Relaxed structures: Cmcm ZrSi(010) on R-3m CuAlO2(01-12)

5 cells of ZrSi(010) on 4 of CuAlO2(01-12), with [201] along [4-1-3-1]; the film is strained by −1.1% and −4.4% in the plane and +1.1% along its normal. The learned potential PET-MAD placed the film on the substrate, for up to three pairs of terminations. DFT then relaxed up to 6 Å on each side of the interface, with the rest of the substrate held and the rest of the film rigid, and the same atoms of each slab alone.

The interface (32 Al, 32 Cu, 64 O, 30 Si and 30 Zr atoms), relaxed in r2SCAN+rVV10:
188
Lattice="5.6686 5.8806 0 -5.6686 5.8806 0 0 0 46.08" pbc="T T F"
O -1.418 2.818 6.606
O 1.416 2.818 6.606
O -1.418 8.699 6.606
O 1.416 8.699 6.606
Cu -4.251 6.912 7.094
Cu -1.417 6.912 7.094
Cu 1.417 6.912 7.094
Cu 4.252 6.912 7.094
Al -2.835 3.791 7.17
Al -0.001 3.791 7.17
Al 2.834 3.791 7.17
Al -0.001 9.671 7.17
O -4.252 5.087 7.515
O -1.418 5.087 7.515
O 1.416 5.087 7.515
O 4.251 5.087 7.515
O -2.835 3.541 9.004
O -0.001 3.541 9.004
O 2.833 3.541 9.004
O -0.001 9.421 9.004
Al -4.253 4.711 9.445
Al -1.418 4.711 9.445
Al 1.416 4.711 9.445
Al 4.25 4.711 9.445
Cu 0.001 1.752 9.475
Cu -2.833 7.633 9.475
Cu 0.001 7.633 9.475
Cu 2.835 7.633 9.475
O -2.835 5.853 9.953
O 0 5.853 9.953
O 2.834 5.853 9.953
O 0 11.734 9.953
O -1.417 4.255 11.301
O 1.417 4.255 11.301
O -1.417 10.135 11.301
O 1.417 10.135 11.301
Cu -1.417 2.466 11.811
Cu 1.417 2.466 11.811
Al -2.834 5.406 11.811
Al 0 5.406 11.811
Al 2.834 5.406 11.811
Cu -1.417 8.346 11.811
Cu 1.417 8.346 11.811
Al 0 11.286 11.811
O -4.252 6.558 12.329
O -1.417 6.558 12.329
O 1.417 6.558 12.329
O 4.252 6.558 12.329
O -2.834 4.937 13.65
O 0 4.937 13.65
O 2.834 4.937 13.65
O 0 10.818 13.65
Cu -2.834 3.149 14.168
Cu 0 3.148 14.168
Cu 2.834 3.148 14.168
Al -4.252 6.089 14.168
Al -1.417 6.089 14.168
Al 1.417 6.089 14.168
Al 4.252 6.089 14.168
Cu 0 9.029 14.168
O 0 1.36 14.687
O -2.834 7.241 14.687
O 0 7.241 14.687
O 2.834 7.241 14.687
O -4.252 5.62 16.008
O -1.417 5.62 16.008
O 1.417 5.62 16.008
O 4.252 5.62 16.008
Al 0 0.891 16.526
Cu -1.417 3.832 16.526
Cu 1.417 3.832 16.526
Al -2.834 6.772 16.526
Al 0 6.772 16.526
Al 2.834 6.772 16.526
Cu -1.417 9.712 16.526
Cu 1.417 9.712 16.526
O -1.417 2.043 17.044
O 1.417 2.043 17.044
O -1.417 7.924 17.044
O 1.417 7.924 17.044
O 0 0.422 18.366
O -2.834 6.303 18.366
O 0 6.303 18.366
O 2.834 6.303 18.366
Al -1.417 1.574 18.884
Al 1.417 1.574 18.884
Cu -2.834 4.515 18.884
Cu 0 4.515 18.884
Cu 2.834 4.515 18.884
Al -1.417 7.455 18.884
Al 1.417 7.455 18.884
Cu 0 10.395 18.884
O 0 2.726 19.399
O -2.833 8.607 19.409
O 0 8.61 19.408
O 2.835 8.602 19.407
O -4.264 6.981 20.732
O -1.421 6.989 20.717
O 1.423 6.99 20.722
O 4.267 6.972 20.742
Cu -1.44 5.196 21.127
Cu 1.435 5.199 21.12
Al 0.008 2.266 21.238
Cu -4.255 5.179 21.197
Cu 4.269 5.176 21.223
Al -0.006 8.116 21.245
Al -2.842 8.115 21.261
Al 2.846 8.095 21.261
O -1.452 3.443 21.689
O 1.443 3.463 21.709
O -1.398 9.291 21.802
O 1.413 9.29 21.786
O 0.012 1.984 23.1
O -2.885 7.648 23.067
O 0.008 7.614 23.06
O 2.901 7.664 23.142
Al -1.405 3.136 23.504
Al 1.422 8.729 23.543
Al 1.372 3.225 23.551
Al -1.457 8.711 23.594
O -0.094 4.311 24.011
O 2.896 3.942 24.234
O -2.922 4.001 24.213
Cu -2.769 6.114 24.325
Cu 3.401 5.973 24.467
Cu -0.048 6.261 24.533
O 0 9.536 24.511
Cu 0.195 0.85 24.61
Si -0.318 10.775 25.746
Si -2.866 3.717 25.998
Si 1.702 6.163 26.141
Si -1.691 7.198 26.106
Si 0.67 2.464 26.255
Zr 2.87 3.781 26.532
Zr -0.494 4.782 26.704
Zr 3.986 7.273 26.797
Zr 0.557 8.418 26.804
Zr -3.886 6.05 26.956
Zr -0.52 10.748 28.787
Zr 0.616 2.509 28.936
Zr -2.792 3.707 28.901
Zr 1.735 6.056 28.882
Zr -1.647 7.21 28.892
Si 2.889 3.703 29.502
Si -0.517 4.865 29.535
Si -3.929 6.035 29.616
Si 4.01 7.213 29.561
Si 0.61 8.412 29.557
Si 0.045 0.751 31.127
Si 1.179 4.279 31.127
Si -2.222 5.456 31.127
Si 2.313 7.808 31.127
Si -1.089 8.984 31.127
Zr -1.088 3.104 31.83
Zr 3.446 5.456 31.83
Zr 0.045 6.632 31.83
Zr -3.356 7.808 31.83
Zr 1.179 10.161 31.83
Zr 0.045 0.751 33.893
Zr 1.179 4.28 33.893
Zr -2.222 5.456 33.893
Zr 2.312 7.808 33.893
Zr -1.089 8.984 33.893
Si -1.089 3.103 34.596
Si 3.446 5.456 34.596
Si 0.045 6.632 34.596
Si -3.356 7.808 34.596
Si 1.179 10.16 34.596
Si 0.615 2.515 36.158
Si -2.787 3.691 36.158
Si 1.748 6.044 36.158
Si -1.653 7.22 36.158
Si -0.519 10.748 36.158
Zr 2.883 3.691 36.8
Zr -0.518 4.867 36.8
Zr -3.92 6.043 36.8
Zr 4.016 7.219 36.8
Zr 0.615 8.395 36.8
Zr 0.616 2.515 38.958
Zr -2.785 3.691 38.958
Zr 1.75 6.043 38.958
Zr -1.651 7.219 38.958
Zr -0.518 10.748 38.958
Si 2.883 3.691 39.534
Si -0.518 4.867 39.534
Si -3.919 6.043 39.534
Si 4.017 7.219 39.534
Si 0.616 8.396 39.534

The strained slab of Cmcm ZrSi(010) alone (30 Si and 30 Zr atoms), relaxed in r2SCAN+rVV10:
60
Lattice="5.6686 5.8806 0 -5.6686 5.8806 0 0 0 26.88" pbc="T T F"
Si 0.619 2.514 6.739
Si -2.782 3.691 6.739
Si 1.753 6.043 6.739
Si -1.649 7.219 6.739
Si -0.515 10.747 6.739
Zr 2.886 3.691 7.313
Zr -0.515 4.867 7.313
Zr -3.916 6.043 7.313
Zr 4.02 7.219 7.313
Zr 0.619 8.395 7.313
Zr 0.619 2.515 9.486
Zr -2.783 3.691 9.486
Zr 1.752 6.043 9.486
Zr -1.649 7.219 9.486
Zr -0.515 10.748 9.486
Si 2.886 3.691 10.119
Si -0.515 4.867 10.119
Si -3.916 6.043 10.119
Si 4.02 7.219 10.119
Si 0.619 8.395 10.119
Si 0.052 0.75 11.705
Si 1.186 4.279 11.705
Si -2.216 5.455 11.705
Si 2.319 7.807 11.705
Si -1.082 8.983 11.705
Zr -1.082 3.103 12.408
Zr 3.453 5.455 12.408
Zr 0.052 6.631 12.408
Zr -3.349 7.807 12.408
Zr 1.186 10.16 12.408
Zr 0.052 0.75 14.471
Zr 1.186 4.279 14.471
Zr -2.216 5.455 14.471
Zr 2.319 7.807 14.471
Zr -1.082 8.983 14.471
Si -1.082 3.103 15.174
Si 3.453 5.455 15.174
Si 0.052 6.631 15.174
Si -3.349 7.807 15.174
Si 1.185 10.159 15.174
Si 0.621 2.514 16.736
Si -2.78 3.69 16.736
Si 1.755 6.043 16.736
Si -1.646 7.219 16.736
Si -0.512 10.747 16.736
Zr 2.889 3.69 17.378
Zr -0.512 4.866 17.378
Zr -3.913 6.042 17.378
Zr 4.023 7.218 17.378
Zr 0.622 8.394 17.378
Zr 0.623 2.514 19.537
Zr -2.779 3.69 19.537
Zr 1.756 6.042 19.537
Zr -1.645 7.218 19.537
Zr -0.511 10.747 19.537
Si 2.89 3.69 20.112
Si -0.511 4.866 20.112
Si -3.912 6.042 20.112
Si 4.024 7.218 20.112
Si 0.623 8.395 20.112
